Relaxed structures from a DFT study of a Si vacancy near the interface of Si3N4 on Si(001)

They can include metastable forms and reference structures, such as a clean host or a free molecule. Learned potentials proposed many of the starting structures, and made any amorphous part.

A periodic cell (H36N144Si325, charge -1, net moment 1 μB), relaxed in HSE06:
505
Lattice="11.5491 11.5491 0 -11.5491 11.5491 0 0.5542 0.4135 28.1478" pbc="T T T"
Si 6.556 8.933 0.037
H -4.308 14.092 0.035
N 6.877 15.085 0.036
Si -4.989 8.949 0.094
N 6.55 10.62 0.124
N -4.656 15.057 0.085
N -0.129 16.573 0.091
N -0.11 4.989 0.16
N -4.991 10.636 0.175
H 0.115 5.967 0.286
H 0.117 17.54 0.254
N -7.471 15.461 0.51
N 4.051 15.488 0.466
N -7.386 11.773 0.599
N 4.159 11.765 0.572
Si -1.832 12.002 0.811
Si 9.715 11.988 0.81
Si -1.608 4.539 1.011
Si -1.83 8.471 0.979
Si -1.604 16.104 0.972
Si -1.84 20.007 0.968
Si 2.495 15.007 1.142
Si 2.552 11.509 1.236
Si 5.653 15.363 1.216
Si 2.566 3.389 1.253
Si -8.977 11.479 1.296
Si -5.877 15.337 1.268
Si 2.817 7.685 1.364
Si 5.646 11.409 1.412
Si 2.818 19.27 1.371
Si -5.911 11.418 1.464
Si 5.212 7.822 1.562
Si -6.356 7.894 1.66
Si -1.524 2.346 2.229
Si -1.536 13.932 2.194
Si 2.128 17.195 2.335
Si 2.145 5.614 2.384
Si -1.768 6.387 2.386
Si -1.769 17.935 2.37
Si -5.665 5.825 2.517
Si -1.953 10.21 2.488
Si 9.613 10.193 2.476
Si -5.644 17.357 2.527
Si -9.366 9.61 2.648
Si 2.152 9.622 2.576
Si 6.016 13.468 2.571
Si 2.293 13.349 2.702
Si -5.529 13.459 2.653
Si 5.706 9.676 2.934
Si -9.086 13.247 2.901
Si -6.002 9.77 3.086
Si 0.193 6.035 3.715
Si -3.445 13.746 3.687
Si 8.066 13.714 3.722
Si 0.192 17.601 3.694
Si 0.077 21.424 3.741
Si 0.285 2.11 3.8
Si -3.674 6.068 3.773
Si 0.079 9.88 3.762
Si 0.227 13.703 3.777
Si -3.657 17.616 3.776
Si 3.991 5.722 3.902
Si -3.794 9.895 3.944
Si 3.956 17.32 3.876
Si 7.813 9.859 3.953
Si 4.168 13.475 4.053
Si 3.828 9.716 4.221
Si -7.141 13.254 4.412
Si -7.901 9.959 4.479
Si -3.609 4.091 5.108
Si 0.207 4.083 5.112
Si 0.16 7.922 5.135
Si -3.6 15.646 5.11
Si 0.192 15.66 5.104
Si 0.164 19.476 5.129
Si 0.183 0.185 5.188
Si -3.721 7.923 5.22
Si 7.853 7.902 5.242
Si 0.157 11.778 5.176
Si 7.9 11.829 5.223
Si -3.647 11.888 5.181
Si 3.903 19.305 5.231
Si 3.947 7.675 5.316
Si -7.451 15.429 5.329
Si 4.05 15.479 5.29
Si 4.003 11.663 5.486
Si -5.755 12.032 6.271
Si -9.327 11.607 6.377
Si -1.709 4.057 6.505
Si -5.68 7.895 6.526
Si -1.76 7.874 6.529
Si -1.71 15.623 6.51
Si 6.022 15.614 6.543
Si -1.739 19.417 6.545
Si 2.091 3.994 6.559
Si 2.015 7.833 6.605
Si 5.926 7.872 6.593
Si 9.822 11.73 6.586
Si -1.752 11.755 6.58
Si 2.069 15.573 6.554
Si -5.499 15.664 6.575
Si 2.021 19.373 6.594
Si 2.005 11.749 6.674
Si 6.011 11.759 6.676
Si -5.732 9.953 7.699
Si -9.467 13.558 7.827
Si -1.727 2.148 7.901
Si 2.052 5.91 7.944
Si -5.6 5.991 7.916
Si -1.744 5.96 7.911
Si -9.496 9.787 7.883
Si -1.775 9.793 7.914
Si 9.797 9.779 7.94
Si -5.588 13.735 7.899
Si -1.737 13.714 7.903
Si -1.737 17.511 7.93
Si 2.047 17.473 7.946
Si 5.975 5.991 7.971
Si 2.05 9.764 7.959
Si 5.962 9.785 7.968
Si 2.036 13.698 7.974
Si 5.977 13.726 7.964
Si -7.556 9.816 9.21
Si -3.787 9.839 9.166
Si -7.555 13.706 9.218
Si 0.196 2.12 9.262
Si 0.155 5.934 9.314
Si -3.682 5.977 9.271
Si 4.002 5.97 9.274
Si 0.137 9.755 9.325
Si 4.003 9.786 9.293
Si 7.877 9.754 9.33
Si -3.664 13.705 9.262
Si 0.133 13.707 9.336
Si 4.007 13.716 9.28
Si 7.913 13.716 9.296
Si -3.657 17.523 9.312
Si 0.161 17.489 9.327
Si 4.004 17.522 9.26
Si 0.176 21.316 9.302
Si -7.541 11.751 10.541
Si 3.985 4.061 10.637
Si -3.735 7.898 10.628
Si -3.685 11.749 10.55
Si 0.155 11.73 10.609
Si 4.01 11.747 10.583
Si 11.715 11.733 10.591
Si 7.885 11.751 10.589
Si 4.014 19.438 10.636
Si 0.174 4.036 10.683
Si -3.678 4.092 10.684
Si 0.159 7.826 10.718
Si 7.871 7.84 10.738
Si 4.002 7.858 10.687
Si -3.69 15.617 10.68
Si 0.156 15.617 10.73
Si 3.994 15.637 10.661
Si 0.179 19.391 10.713
Si -1.777 11.678 11.928
Si 9.8 11.687 11.942
Si -9.446 11.767 11.921
Si -5.617 11.782 11.884
Si 2.093 11.763 11.942
Si 5.944 11.781 11.911
Si -1.749 4.075 12.042
Si -1.802 7.824 12.034
Si -5.653 15.634 12.012
Si 5.91 15.644 12.022
Si 2.102 4.084 12.06
Si 2.1 7.843 12.101
Si 5.909 7.838 12.088
Si -5.644 7.855 12.05
Si -1.772 15.622 12.065
Si 2.105 15.64 12.077
Si -1.747 19.352 12.091
Si 2.123 19.406 12.08
Si -5.579 9.884 13.248
Si -1.76 13.611 13.243
Si 9.801 13.624 13.244
Si 2.139 2.112 13.326
Si -1.769 9.771 13.325
Si 9.795 9.775 13.339
Si 2.066 9.865 13.316
Si 5.972 9.878 13.268
Si -5.676 13.679 13.29
Si 2.137 13.663 13.337
Si 5.879 13.687 13.3
Si 2.073 21.422 13.303
Si -1.769 5.94 13.53
Si 5.871 5.913 13.539
Si 5.877 17.483 13.525
Si 2.126 5.935 13.571
Si -1.757 17.474 13.568
Si 2.137 17.5 13.569
Si -7.506 10.03 14.55
Si -3.708 13.577 14.514
Si 7.853 13.582 14.515
Si 0.173 2.038 14.574
Si 4.039 10.024 14.561
Si 0.165 13.578 14.573
Si 7.862 9.749 14.667
Si -3.696 9.751 14.657
Si 0.144 9.785 14.691
Si 0.16 21.341 14.695
Si -7.533 13.746 14.77
Si 4.019 13.746 14.776
Si -3.742 5.856 14.889
Si 0.19 5.938 14.946
Si -3.745 17.4 14.904
Si 0.207 17.481 14.96
Si 4.012 5.926 15.09
Si 4.021 17.486 15.084
Si -3.707 11.731 15.912
Si 7.848 11.733 15.912
Si -7.439 8.229 15.953
Si 4.107 8.219 15.961
Si 0.087 11.73 16.002
Si 11.642 11.739 16.002
Si 0.163 3.805 16.081
Si -3.779 7.876 16.125
Si 7.768 7.874 16.136
Si -7.54 11.835 16.11
Si 4.009 11.833 16.115
Si -3.692 15.293 16.071
Si 0.166 15.345 16.081
Si 7.865 15.301 16.067
Si 0.277 7.983 16.225
Si 0.283 19.536 16.226
Si -7.559 15.357 16.556
Si 3.996 15.361 16.555
H -1.937 9.809 17.128
H 9.613 9.812 17.12
Si -1.751 3.16 17.277
Si -1.813 8.317 17.299
Si -1.867 12.231 17.27
Si 9.687 12.236 17.27
Si -1.755 14.705 17.272
Si -1.809 19.871 17.297
Si -5.65 8.533 17.442
Si 2.346 8.675 17.386
Si -5.527 11.709 17.378
Si 6.028 11.709 17.376
Si -9.561 11.795 17.385
Si 1.986 11.786 17.384
Si 2.35 20.234 17.381
Si 5.896 8.53 17.452
Si -5.387 14.768 17.647
Si 6.174 14.769 17.64
Si 1.807 3.318 17.724
Si 1.809 14.86 17.719
N -5.472 10.135 18.155
N 6.08 10.135 18.156
N 2.106 10.245 18.244
N -9.44 10.253 18.242
N 1.628 1.648 18.468
N 2.766 7.433 18.544
N -5.28 13.103 18.459
N 6.283 13.104 18.451
N 1.627 13.19 18.463
N 2.772 18.987 18.533
N -5.903 7.38 18.719
N 5.639 7.384 18.735
H -5.171 6.681 18.794
H 6.374 6.689 18.816
N -1.735 3.988 18.876
N 1.338 4.52 18.947
H 0.038 7.2 18.885
H -4.737 10.095 18.868
H 6.817 10.096 18.867
N -1.742 15.541 18.866
N -4.901 15.881 18.948
N 6.659 15.879 18.944
N 1.34 16.07 18.935
H 0.043 18.75 18.877
N 4.018 5.096 19.443
Si 4.171 6.831 19.413
N -0.406 9.88 19.428
Si -1.608 11.146 19.386
Si 9.947 11.153 19.386
N 4.024 16.648 19.426
Si 4.177 18.383 19.397
N -0.402 21.436 19.427
Si 1.357 7.336 19.538
Si 1.363 18.889 19.527
Si -1.717 8.709 19.615
Si -1.712 20.264 19.611
Si -3.313 4.062 19.676
Si -3.32 15.612 19.668
Si -0.211 4.236 19.769
Si 1.254 10.148 19.782
Si -0.215 15.79 19.753
Si 1.259 21.702 19.78
Si 0.802 1.367 20.042
Si 0.795 12.913 20.032
N -2.779 10.071 20.124
N 8.774 10.077 20.119
N -0.862 12.411 20.203
N 10.692 12.417 20.206
Si -5.132 13.243 20.221
Si 6.424 13.245 20.213
Si -6.176 15.852 20.2
Si 5.377 15.851 20.184
Si 2.472 4.892 20.271
Si 2.477 16.447 20.254
H -1.481 13.188 20.401
H 10.074 13.192 20.413
N 1.641 8.733 20.549
N 1.647 20.284 20.538
N -3.719 14.171 20.611
N 7.834 14.171 20.619
N 0.511 14.468 20.648
N 0.525 2.92 20.671
N -6.436 14.258 20.72
N 5.114 14.256 20.702
N 1.74 6.332 20.816
N -9.934 11.537 20.799
N 1.61 11.536 20.794
N 1.747 17.885 20.805
H 4.013 10.24 20.886
H -7.53 10.252 20.893
N -2.234 7.76 20.992
H -5.399 8.685 21.043
H 6.156 8.683 21.032
N -2.237 19.311 20.984
N -3.141 5.044 21.09
N -3.148 16.595 21.082
N 4.15 7.165 21.191
N 4.158 18.72 21.173
N -0.589 5.052 21.281
N -0.594 16.605 21.265
Si 2.574 7.717 21.535
N -5.544 12.119 21.517
N 6.005 12.118 21.504
Si 2.583 19.272 21.523
H -5.013 5.782 21.598
Si -3.177 9.22 21.606
Si 8.374 9.223 21.598
H -5.027 17.34 21.617
Si -1.94 6.147 21.694
N -4.904 9.236 21.74
N 6.647 9.236 21.73
N -5.768 16.656 21.673
N 5.788 16.655 21.655
Si -1.946 17.697 21.685
N 3.091 4.379 21.824
N 3.099 15.927 21.802
N -7.542 10.405 21.901
N 4.006 10.402 21.893
Si -0.293 15.025 22.037
Si -3.233 15.134 21.989
Si 8.323 15.132 21.999
Si -0.283 3.476 22.059
Si 4.282 5.699 22.227
Si -8.883 11.477 22.235
Si 2.664 11.476 22.225
Si -6.65 13.342 22.175
Si 4.899 13.343 22.158
Si 4.293 17.253 22.203
Si -5.83 10.58 22.309
Si 5.719 10.581 22.294
N -1.748 2.757 22.381
N -8.366 13.127 22.37
N 3.184 13.125 22.358
N -1.756 14.308 22.371
H 0.061 8.733 22.505
H 0.053 20.277 22.476
Si 2.516 3.107 22.848
H -0.533 11.561 22.818
H 11.043 11.569 22.837
Si 2.517 14.658 22.826
N -0.235 19.492 23.046
N -0.233 7.945 23.068
N 2.411 8.063 23.125
N 2.417 19.63 23.11
N 0.836 3.043 23.241
N -2.566 9.538 23.238
N 8.991 9.542 23.228
N 0.834 14.593 23.208
N -2.261 6.418 23.424
N -2.268 17.965 23.418
N -3.538 15.35 23.698
N 8.025 15.355 23.711
Si -1.726 8.081 23.841
N -9.448 10.844 23.807
N 2.095 10.839 23.796
N -0.658 11.523 23.826
N 10.905 11.528 23.843
N -6.103 13.563 23.838
N 5.455 13.572 23.817
Si -1.722 19.628 23.828
N 4.219 5.927 23.939
N -3.318 12.487 23.883
N 8.243 12.492 23.88
Si -2.43 13.954 23.9
Si 9.133 13.96 23.913
N 4.237 17.491 23.91
Si 1.117 18.971 23.934
Si 1.113 7.417 23.962
N -5.482 10.81 24.023
N 6.072 10.816 24.005
N 1.382 17.332 24.097
N 1.366 5.779 24.165
Si -2.317 11.073 24.204
Si 9.243 11.075 24.195
H 4.427 7.918 24.259
Si 2.667 9.251 24.313
H 4.429 19.471 24.268
Si 2.669 20.801 24.314
N 3.091 3.509 24.392
N 3.096 15.069 24.366
Si -3.137 5.321 24.493
Si -4.952 12.416 24.472
Si 6.603 12.423 24.453
H 0.627 16.817 24.54
Si -3.156 16.864 24.482
H 0.615 5.281 24.634
N -7.25 8.83 24.703
N 4.301 8.827 24.691
Si 2.85 16.743 24.744
Si 2.838 5.176 24.791
Si 0.804 11.543 24.776
Si 0.455 14.298 24.834
Si 0.818 23.09 24.8
Si 0.473 2.742 24.874
N -4.49 6.284 24.91
N -4.51 17.825 24.899
Si 5.493 5.616 25.042
Si 5.506 17.184 25.022
N -1.239 2.535 25.074
N -1.251 14.069 25.058
Si -7.079 14.318 25.093
Si 4.476 14.333 25.067
N 1.406 8.448 25.331
Si -5.987 9.763 25.312
Si 5.567 9.762 25.288
N 1.404 19.985 25.317
N 1.308 13.036 25.528
N -1.445 19.946 25.549
N 1.316 1.476 25.575
N -1.455 8.402 25.564
N -6.302 15.661 25.811
N 5.239 15.681 25.786
N -2.748 10.824 25.877
N 8.808 10.82 25.863
N 0.409 15.635 25.9
N 0.44 4.048 25.979
N -2.4 4.896 26.024
N -2.437 16.418 26.015
N 0.345 10.723 26.151
N -4.968 12.536 26.215
N 6.585 12.546 26.194
Si -1.232 15.268 26.248
N 0.369 22.257 26.169
Si -1.22 3.721 26.277
N -4.572 8.829 26.312
N 6.983 8.82 26.283
Si 0.109 9.049 26.265
N -7.615 13.26 26.343
N 3.936 13.267 26.31
Si 0.118 20.584 26.264
Si -2.74 9.215 26.377
Si 8.82 9.209 26.356
N 2.839 5.28 26.537
Si -4.774 7.063 26.464
Si 6.773 7.053 26.456
N 4.762 10.568 26.524
N 2.827 16.877 26.482
N 5.2 6.486 26.59
N -6.791 10.565 26.551
N 5.198 18.057 26.566
Si 2.319 13.261 26.94
H -7.509 10.026 27.013
H 4.044 10.029 26.986
Si 8.007 11.921 27.043
Si -6.501 12.165 27.035
Si 5.047 12.171 27.003
Si -9.221 13.238 27
Si 4.468 5.021 27.11
Si -3.547 11.924 27.067
Si 4.45 16.601 27.071
Si 1.46 4.523 27.248
Si 1.432 16.117 27.158
H -1.323 3.228 27.65
H -1.283 14.783 27.627
Si -2.944 5.084 27.695
N -3.755 6.577 27.712
Si -2.956 16.613 27.692
N -3.753 18.112 27.699
Si 0.449 11.08 27.831
N -2.503 12.869 27.908
N 9.041 12.855 27.91
N 2.076 14.726 27.933
Si 0.46 22.606 27.854
N 2.11 3.137 28.048
N 0.047 9.26 28.028
N 2.041 11.882 27.996
N 0.046 20.784 28.028
H -3.171 7.314 28.095
H 2.99 8.27 28.081
N -2.711 8.989 28.082
N 8.836 8.978 28.06
N -9.502 11.863 28.054
H 7.763 14.529 28.132
H -3.162 18.844 28.078
H 3.009 19.888 28.086
